Orthorhombic AuCo2Sn2 from first principles

This crystal was built from CuCo2Sn2 (Pmma; itself a constructed crystal) by replacing Cu by Au.

How was it computed?
We optimised the atoms and lattice with plane-wave PBEsol in GPAW, keeping the symmetry. We then ran r2SCAN (VASP) and mBEEF (VASP) on the result. For comparison we relaxed it with the machine-learned potential MACE-MPA-0.

Computing times, on virtual CPUs of a shared Intel Xeon server
Method | k-points | One run
PBEsol (GPAW) | 7×8×5 | 3.8 min on 8 CPUs
r2SCAN (VASP) | 7×8×5 | not given
mBEEF (VASP) | 7×8×5 | not given
MACE-MPA-0 | n/a | under 1 s on 1 CPU
PBEsol+DMFT (w2dynamics) | 8×6×6 | not given
One run is the wall time to compute the 10-atom cell from scratch, at fixed geometry with those k-points, plus any analysis of its bands, orbitals and charges, which differs between methods. DMFT's k-points and times are for primitive cells, which can have fewer atoms, and one run covers its bands and all the iterations of its loop.

mBEEF is a meta-GGA that was fitted to molecules, solids and adsorption together. The density of states is a broadened average over interpolated bands, and can be 20% or more from the value at the Fermi level itself. The spins were started parallel, and another order may lie lower.

What does the calculation predict?
Property | Method and value
Formation energy (eV/atom) | PBEsol gives −0.133, MACE-MPA-0 gives −0.065
Spin moment per atom (μB) | PBEsol gives 0.10, r2SCAN gives 0.22, mBEEF gives 0.24
Volume per atom (Å³) | PBEsol gives 16.07, MACE-MPA-0 gives 16.73
Bulk modulus (GPa) | MACE-MPA-0 gives 124
Density of states at E_F (states/eV per atom) | PBEsol gives 0.66, r2SCAN gives 0.49, mBEEF gives 0.47

It has no band gap in PBEsol, and the states at the Fermi level are mainly Co d. Dynamical mean-field theory (PBEsol+DMFT in w2dynamics; U = 7.3 eV and J = 0.88 eV on Co d) describes the paramagnet at 600 K. Such results depend on U and J. The paramagnet is a Fermi liquid. It has a mass enhancement of 1.5 and no large unscreened d moment.

What is known of its stability?
At 0 K, MACE-MPA-0 finds no imaginary vibration in a supercell of 40 atoms.

Where are the atoms?
{"space_group": "Pmma (No. 51)", "abc_angstrom": [5.389, 4.161, 7.165], "angles": [90, 90, 90], "sites": [["Co", "2a", 0, 0, 0], ["Co", "2e", 0.25, 0, 0.6726], ["Au", "2d", 0, 0.5, 0.5], ["Sn", "2e", 0.25, 0, 0.2984], ["Sn", "2f", 0.75, 0.5, 0.1132]]}